Relaxed structures: Im-3m Na(100) on Fd-3m Ge(110)

4 cells of Na(100) on 3 of Ge(110), with [01-1] along [001]; the film is strained by +1.4% and −4.4% in the plane and +2.8% along its normal. The learned potential PET-MAD placed the film on the substrate, for up to three pairs of terminations. DFT then relaxed up to 6 Å on each side of the interface, with the rest of the substrate held and the rest of the film rigid, and the same atoms of each slab alone.

The interface (Ge66H6Na24), relaxed in r2SCAN+rVV10:
96
Lattice="0 5.658 0 -12.0024 0 0 0 0 48" pbc="T T F"
H -11.991 1.942 7.121
H -7.991 1.942 7.121
H -3.99 1.942 7.121
H -10.001 5.136 7.117
H -6 5.136 7.117
H -1.999 5.136 7.117
Ge -11.999 2.852 8.363
Ge -7.998 2.852 8.363
Ge -3.997 2.852 8.363
Ge -9.998 4.229 8.363
Ge -5.997 4.229 8.363
Ge -1.997 4.229 8.363
Ge -9.998 0.001 10.334
Ge -5.998 0.001 10.334
Ge -1.997 0.001 10.334
Ge -11.998 1.418 10.334
Ge -7.998 1.418 10.334
Ge -3.997 1.418 10.334
Ge -12.001 2.829 12.337
Ge -8 2.829 12.337
Ge -3.999 2.829 12.337
Ge -9.999 4.246 12.336
Ge -5.999 4.246 12.336
Ge -1.998 4.246 12.336
Ge -10.002 0 14.337
Ge -6.001 0 14.337
Ge -2 0 14.337
Ge -8.002 1.415 14.337
Ge -4.001 1.415 14.337
Ge 0 1.415 14.337
Ge -8.002 2.829 16.338
Ge -4.001 2.829 16.338
Ge 0 2.829 16.338
Ge -10.002 4.244 16.338
Ge -6.001 4.244 16.338
Ge -2 4.244 16.338
Ge -10.002 0 18.338
Ge -6.001 0 18.338
Ge -2 0 18.338
Ge -8.002 1.415 18.338
Ge -4.001 1.415 18.338
Ge 0 1.415 18.338
Ge -8.002 2.829 20.338
Ge -4.001 2.829 20.338
Ge 0 2.829 20.338
Ge -10.002 4.244 20.338
Ge -6.001 4.244 20.338
Ge -2 4.244 20.338
Ge -10.002 0 22.339
Ge -6.001 0 22.339
Ge -2 0 22.339
Ge -8.002 1.415 22.339
Ge -4.001 1.415 22.339
Ge 0 1.415 22.339
Ge -8.003 2.833 24.338
Ge -4 2.833 24.336
Ge -0.002 2.832 24.337
Ge -10.006 4.245 24.351
Ge -6 4.244 24.351
Ge -2.001 4.246 24.357
Ge -8.004 1.405 26.333
Ge -3.999 1.417 26.338
Ge -0.006 1.42 26.342
Ge -5.999 5.648 26.364
Ge -10.009 5.65 26.363
Ge -2.002 5.656 26.367
Ge -8.006 2.827 28.325
Ge -3.975 2.853 28.321
Ge -0.03 2.859 28.327
Ge -10.02 4.289 28.432
Ge -5.992 4.287 28.434
Ge -1.999 4.338 28.466
Na -10.073 1.3 29.726
Na -5.949 1.31 29.743
Na -1.993 1.329 29.874
Na -8.028 4.484 30.651
Na -3.986 4.335 30.812
Na -11.979 4.288 30.889
Na -8.055 1.7 32.83
Na -4.156 1.633 33.446
Na -6.183 4.538 33.598
Na -11.919 1.601 33.692
Na -9.709 4.508 33.903
Na -2.13 4.436 34.185
Na -8.368 1.517 36.691
Na -2.367 1.517 36.691
Na -11.369 4.346 36.691
Na -5.368 4.346 36.691
Na -11.368 1.516 38.807
Na -5.366 1.516 38.807
Na -8.367 4.345 38.807
Na -2.366 4.345 38.807
Na -8.361 1.515 41.028
Na -2.36 1.515 41.028
Na -11.361 4.344 41.028
Na -5.36 4.344 41.028

The strained slab of Im-3m Na(100) alone (Na24), relaxed in r2SCAN+rVV10:
24
Lattice="0 5.658 0 -12.0024 0 0 0 0 24" pbc="T T F"
Na -11.339 1.524 6.392
Na -5.33 1.522 6.387
Na -8.34 4.351 6.387
Na -2.332 4.353 6.392
Na -8.336 1.526 8.624
Na -2.337 1.525 8.63
Na -11.34 4.354 8.63
Na -5.341 4.354 8.624
Na -11.337 1.526 10.821
Na -5.339 1.526 10.819
Na -8.339 4.356 10.82
Na -2.339 4.354 10.819
Na -8.34 1.527 13.064
Na -2.338 1.527 13.064
Na -11.34 4.356 13.064
Na -5.339 4.356 13.064
Na -11.339 1.527 15.18
Na -5.338 1.527 15.18
Na -8.338 4.356 15.18
Na -2.337 4.356 15.18
Na -8.332 1.526 17.401
Na -2.331 1.526 17.401
Na -11.333 4.355 17.401
Na -5.332 4.355 17.401
